Relaxed surfaces of Ir2Mo (Pmmn)

Miller indices refer to the conventional cell with roughly a = 4.4 Å, b = 8.2 Å, c = 4.8 Å. A slab's termination, or an adsorbate's site, needn't be the most stable one. Unless it was free, the lattice is the bulk crystal's, which may come from another functional.

A (100) slab (24 Ir and 12 Mo atoms), relaxed in r2SCAN:
36
Lattice="4.818 0 0 0 8.3157 0 0 0 25.4827" pbc="T T F"
Ir 1.974 2.079 7.337
Ir 1.977 4.878 7.342
Ir 1.977 7.596 7.342
Mo 4.4 0.649 7.375
Mo 4.4 3.508 7.375
Ir 4.416 6.237 7.362
Ir 2.782 0.689 9.451
Ir 0.405 2.079 9.457
Ir 2.782 3.469 9.451
Mo 0.431 4.82 9.463
Ir 2.797 6.237 9.458
Mo 0.431 7.653 9.463
Mo 4.363 0.688 11.644
Ir 2.004 2.079 11.626
Mo 4.363 3.47 11.644
Ir 2.045 4.851 11.637
Ir 2.045 7.622 11.637
Ir 4.375 6.237 11.65
Ir 2.773 0.693 13.846
Ir 0.443 2.079 13.832
Ir 2.773 3.464 13.846
Mo 0.455 4.845 13.838
Mo 0.455 7.628 13.838
Ir 2.814 6.237 13.857
Mo 4.387 0.663 16.02
Ir 2.021 2.079 16.024
Mo 4.387 3.495 16.02
Ir 2.036 4.847 16.031
Ir 4.413 6.237 16.025
Ir 2.036 7.627 16.031
Ir 2.841 0.72 18.141
Ir 0.402 2.079 18.12
Ir 2.841 3.438 18.141
Mo 0.418 4.807 18.108
Ir 2.844 6.237 18.146
Mo 0.418 7.666 18.108

A (031) slab (40 Ir and 20 Mo atoms), relaxed in r2SCAN:
60
Lattice="4.3611 0 0 0 16.6754 0 0 0 25.0279" pbc="T T F"
Mo 1.09 4.915 7.415
Mo 1.09 10.429 7.445
Ir 1.09 15.969 7.446
Ir 1.09 2.042 7.482
Ir 1.09 7.625 7.477
Ir 1.09 13.221 7.459
Mo 3.271 14.544 8.049
Ir 3.271 0.648 8.102
Mo 3.271 3.395 8.111
Ir 3.271 6.227 8.122
Ir 3.271 8.992 8.051
Ir 3.271 11.772 8.143
Ir 1.09 3.477 9.728
Ir 1.09 6.22 9.725
Mo 1.09 9.066 9.711
Ir 1.09 11.804 9.727
Mo 1.09 14.625 9.709
Ir 1.09 0.672 9.776
Mo 3.271 2.022 10.474
Ir 3.271 4.832 10.501
Mo 3.271 7.616 10.454
Ir 3.271 10.44 10.532
Ir 3.271 13.189 10.484
Ir 3.271 15.957 10.5
Mo 1.09 2.118 12.14
Ir 1.09 4.839 12.109
Ir 1.09 7.651 12.137
Ir 1.09 10.391 12.112
Ir 1.09 15.978 12.135
Mo 1.09 13.225 12.166
Ir 3.271 0.672 12.891
Ir 3.271 3.484 12.919
Mo 3.271 6.205 12.888
Ir 3.271 9.02 12.893
Mo 3.271 11.773 12.862
Ir 3.271 14.607 12.916
Ir 1.09 3.491 14.527
Ir 1.09 9.042 14.528
Ir 1.09 11.809 14.544
Ir 1.09 14.558 14.496
Mo 1.09 0.707 14.574
Mo 1.09 6.301 14.554
Ir 3.271 2.103 15.303
Ir 3.271 4.846 15.3
Ir 3.271 7.651 15.252
Mo 3.271 10.373 15.319
Ir 3.271 13.195 15.301
Mo 3.271 15.932 15.317
Ir 1.09 2.096 16.905
Mo 1.09 4.928 16.917
Ir 1.09 7.675 16.925
Ir 1.09 13.226 16.885
Mo 1.09 10.454 16.979
Ir 1.09 16.007 16.977
Ir 3.271 6.281 17.546
Ir 3.271 0.699 17.551
Mo 3.271 3.408 17.613
Ir 3.271 9.029 17.582
Ir 3.271 11.778 17.569
Mo 3.271 14.57 17.583

A (001) slab (24 Ir and 12 Mo atoms), relaxed in r2SCAN with the first 12 atoms held:
36
Lattice="4.3611 0 0 0 8.3157 0 0 0 27.472" pbc="T T F"
Ir 3.271 0.693 12.146
Ir 3.271 3.465 12.146
Ir 3.271 6.237 12.108
Ir 1.09 2.079 12.915
Ir 1.09 4.851 12.876
Ir 1.09 7.623 12.876
Ir 3.271 2.079 14.491
Mo 3.271 4.837 14.477
Mo 3.271 7.636 14.477
Ir 1.09 6.237 15.35
Mo 1.09 0.679 15.364
Mo 1.09 3.479 15.364
Ir 3.271 0.662 7.515
Ir 3.271 3.496 7.515
Ir 3.271 6.237 7.485
Ir 1.09 4.838 8.035
Ir 1.09 7.636 8.035
Ir 1.09 2.079 8.074
Ir 3.271 2.079 9.69
Mo 3.271 4.831 9.677
Mo 3.271 7.643 9.677
Mo 1.09 0.682 10.505
Mo 1.09 3.476 10.505
Ir 1.09 6.237 10.536
Ir 3.271 0.7 16.937
Ir 3.271 3.458 16.937
Ir 3.271 6.237 16.95
Ir 1.09 4.818 17.682
Ir 1.09 7.656 17.682
Ir 1.09 2.079 17.81
Mo 3.271 4.817 19.256
Mo 3.271 7.657 19.256
Ir 3.271 2.079 19.409
Mo 1.09 0.62 20.107
Mo 1.09 3.538 20.107
Ir 1.09 6.237 20.08

A (010) slab (32 Ir and 16 Mo atoms), relaxed in r2SCAN:
48
Lattice="4.3611 0 0 0 9.636 0 0 0 31.2113" pbc="T T F"
Ir 1.09 5.236 7.454
Ir 3.271 6.772 7.499
Mo 3.271 4.378 8.676
Ir 1.09 7.698 8.745
Mo 3.271 9.109 8.723
Ir 1.09 2.902 8.77
Mo 1.09 0.476 10.018
Ir 3.271 1.987 10.054
Mo 1.09 5.252 10.055
Ir 3.271 6.807 10.091
Ir 3.271 9.211 11.423
Ir 1.09 2.83 11.461
Ir 3.271 4.394 11.451
Ir 1.09 7.641 11.482
Mo 1.09 0.442 12.822
Ir 3.271 2.03 12.821
Ir 3.271 6.846 12.845
Mo 1.09 5.263 12.876
Ir 1.09 2.77 14.207
Mo 3.271 4.368 14.212
Ir 1.09 7.599 14.223
Mo 3.271 9.187 14.207
Ir 1.09 0.431 15.599
Ir 3.271 2.003 15.588
Ir 1.09 5.249 15.613
Ir 3.271 6.821 15.623
Ir 1.09 2.781 16.989
Mo 3.271 4.369 17.004
Ir 1.09 7.588 17.005
Mo 3.271 9.186 16.999
Mo 1.09 0.444 18.335
Ir 3.271 2.028 18.366
Mo 1.09 5.26 18.39
Ir 3.271 6.848 18.39
Ir 1.09 2.823 19.729
Ir 1.09 7.648 19.75
Ir 3.271 4.393 19.789
Ir 3.271 9.212 19.76
Ir 3.271 1.989 21.12
Mo 1.09 0.434 21.157
Mo 1.09 5.294 21.193
Ir 3.271 6.805 21.158
Ir 1.09 7.72 22.441
Ir 1.09 2.88 22.467
Mo 3.271 4.291 22.489
Mo 3.271 9.196 22.535
Ir 3.271 1.954 23.712
Ir 1.09 0.418 23.757
